Relaxed structures from a DFT study of these cases:
- an inhibitor layer of 3-hexyne (bound by hexyne → C6H9* + ½ H2) on bare TiN(100)
- a full inhibitor layer of 3-hexyne (bound by hexyne → C6H9* + ½ H2) on bare TiN(100)

They can include metastable forms and reference structures, such as a clean host or a free molecule. Learned potentials proposed many of the starting structures, and made any amorphous part.

A slab (C24H36N80Ti80), relaxed in r2SCAN+rVV10 with the first 80 atoms held:
220
Lattice="13.3585 0 0 0 13.3585 0 0 0 25" pbc="T T F"
N 0 0 6
N 6.679 0 6
Ti 4.676 0.668 6
Ti 11.355 0.668 6
N 2.672 1.336 6
N 9.351 1.336 6
Ti 0.668 2.004 6
Ti 7.347 2.004 6
N 5.343 2.672 6
N 12.023 2.672 6
Ti 3.34 3.34 6
Ti 10.019 3.34 6
N 1.336 4.008 6
N 8.015 4.008 6
Ti 6.011 4.676 6
Ti 12.691 4.676 6
N 4.008 5.343 6
N 10.687 5.343 6
Ti 2.004 6.011 6
Ti 8.683 6.011 6
N 0 6.679 6
N 6.679 6.679 6
Ti 4.676 7.347 6
Ti 11.355 7.347 6
N 2.672 8.015 6
N 9.351 8.015 6
Ti 0.668 8.683 6
Ti 7.347 8.683 6
N 5.343 9.351 6
N 12.023 9.351 6
Ti 3.34 10.019 6
Ti 10.019 10.019 6
N 1.336 10.687 6
N 8.015 10.687 6
Ti 6.011 11.355 6
Ti 12.691 11.355 6
N 4.008 12.023 6
N 10.687 12.023 6
Ti 2.004 12.691 6
Ti 8.683 12.691 6
Ti 0 0 8.112
Ti 6.679 0 8.112
N 4.676 0.668 8.112
N 11.355 0.668 8.112
Ti 2.672 1.336 8.112
Ti 9.351 1.336 8.112
N 0.668 2.004 8.112
N 7.347 2.004 8.112
Ti 5.343 2.672 8.112
Ti 12.023 2.672 8.112
N 3.34 3.34 8.112
N 10.019 3.34 8.112
Ti 1.336 4.008 8.112
Ti 8.015 4.008 8.112
N 6.011 4.676 8.112
N 12.691 4.676 8.112
Ti 4.008 5.343 8.112
Ti 10.687 5.343 8.112
N 2.004 6.011 8.112
N 8.683 6.011 8.112
Ti 0 6.679 8.112
Ti 6.679 6.679 8.112
N 4.676 7.347 8.112
N 11.355 7.347 8.112
Ti 2.672 8.015 8.112
Ti 9.351 8.015 8.112
N 0.668 8.683 8.112
N 7.347 8.683 8.112
Ti 5.343 9.351 8.112
Ti 12.023 9.351 8.112
N 3.34 10.019 8.112
N 10.019 10.019 8.112
Ti 1.336 10.687 8.112
Ti 8.015 10.687 8.112
N 6.011 11.355 8.112
N 12.691 11.355 8.112
Ti 4.008 12.023 8.112
Ti 10.687 12.023 8.112
N 2.004 12.691 8.112
N 8.683 12.691 8.112
N 6.679 0 10.247
N 13.35 0.004 10.241
Ti 4.699 0.655 10.22
Ti 11.335 0.694 10.244
N 2.673 1.339 10.239
Ti 0.643 2.01 10.225
Ti 7.37 1.989 10.229
N 5.35 2.671 10.236
Ti 10.045 3.337 10.25
Ti 3.346 3.356 10.22
N 1.333 4.01 10.239
N 8.019 4.006 10.246
Ti 5.99 4.696 10.217
Ti 12.667 4.667 10.217
N 4.004 5.347 10.24
Ti 2.027 6.008 10.231
Ti 8.689 6.01 10.248
N 0.007 6.678 10.234
Ti 4.689 7.337 10.238
Ti 11.352 7.333 10.226
N 2.676 8.016 10.245
N 9.342 8.014 10.247
Ti 0.666 8.692 10.215
Ti 7.318 8.683 10.237
N 5.342 9.351 10.247
N 12.014 9.352 10.237
Ti 3.369 10.011 10.229
Ti 9.995 10.024 10.236
N 1.344 10.687 10.238
Ti 6.037 11.356 10.238
Ti 12.688 11.36 10.22
N 4.014 12.02 10.242
N 10.679 12.029 10.247
Ti 2.001 12.689 10.217
Ti 8.661 12.693 10.239
N 9.352 1.335 10.26
N 12.023 2.671 10.251
N 10.683 5.343 10.257
N 6.686 6.675 10.26
N 8.014 10.68 10.259
Ti 0.003 0 12.233
Ti 2.671 1.334 12.22
Ti 5.342 2.673 12.222
Ti 1.336 4.01 12.228
Ti 8.027 4.016 12.244
Ti 0.004 6.696 12.228
Ti 2.675 8.018 12.238
Ti 9.35 8.01 12.242
Ti 12.025 9.356 12.222
Ti 1.335 10.69 12.228
Ti 4.008 12.023 12.233
Ti 10.685 12.022 12.242
N 7.341 2.033 12.311
N 6.016 4.646 12.289
N 12.718 4.699 12.28
N 4.668 7.362 12.333
N 7.354 8.652 12.318
N 6.002 11.378 12.327
N 8.686 12.666 12.327
Ti 6.673 0.015 12.395
N 4.659 0.673 12.351
N 11.364 0.662 12.374
Ti 9.333 1.331 12.372
N 0.685 1.998 12.357
Ti 12.031 2.672 12.405
N 3.334 3.327 12.368
N 10.005 3.337 12.368
Ti 3.985 5.339 12.402
Ti 10.719 5.333 12.36
N 1.992 6.017 12.372
N 8.691 6.011 12.37
Ti 6.651 6.647 12.352
N 11.359 7.361 12.351
N 0.667 8.69 12.385
Ti 5.341 9.351 12.397
N 3.327 10.026 12.37
N 10.027 10.014 12.368
Ti 7.993 10.672 12.374
N 12.69 11.357 12.387
N 2.003 12.692 12.389
C 6.678 0.251 14.643
C 12.253 2.943 14.639
H 8.452 4.934 14.582
C 4.073 5.401 14.622
C 5.412 9.467 14.642
H 13.184 6.248 14.665
C 7.86 0.67 14.84
C 9.179 1 14.822
H 8.868 8.367 14.803
C 6.59 9.896 14.836
C 7.888 10.307 14.824
H 9.949 12.337 14.801
H 4.436 1.825 14.93
H 7.02 3.914 14.908
C 11.678 4.057 14.86
C 11.224 5.336 14.878
C 5.266 5.784 14.863
C 6.593 6.029 14.888
H 11.852 7.419 14.877
H 11.192 0.233 14.955
H 9.453 2.038 15.02
H 9.969 9.738 15.036
H 4.792 12.683 15.022
H 6.938 7.03 15.148
H 3.792 8.201 15.141
H 8.047 11.362 15.052
H 12.978 1.002 15.2
H 2.521 4.075 15.165
C 7.52 4.858 15.155
C 12.227 6.439 15.176
H 10.22 5.52 15.257
C 8.977 9.353 15.281
C 10.186 13.308 15.256
H 0.732 2.312 15.429
H 2.125 5.759 15.359
H 3.489 9.907 15.381
C 5.489 0.012 15.517
C 13.032 2.041 15.546
C 2.933 5.033 15.514
C 4.251 9.127 15.512
C 4.764 1.319 15.845
H 7.815 4.786 16.208
H 12.476 6.483 16.242
H 10.186 13.145 16.34
H 5.427 2.002 16.38
H 8.942 9.168 16.36
H 5.793 12.876 16.446
H 3.881 1.136 16.462
C 12.635 2.128 17.015
C 3.281 4.94 16.995
C 4.601 8.967 16.988
H 11.585 1.858 17.145
H 5.317 8.154 17.12
H 4.057 4.19 17.16
H 12.762 3.148 17.383
H 3.661 5.897 17.359
H 5.054 9.882 17.376
H 13.24 1.46 17.632
H 2.407 4.667 17.592
H 3.713 8.742 17.584
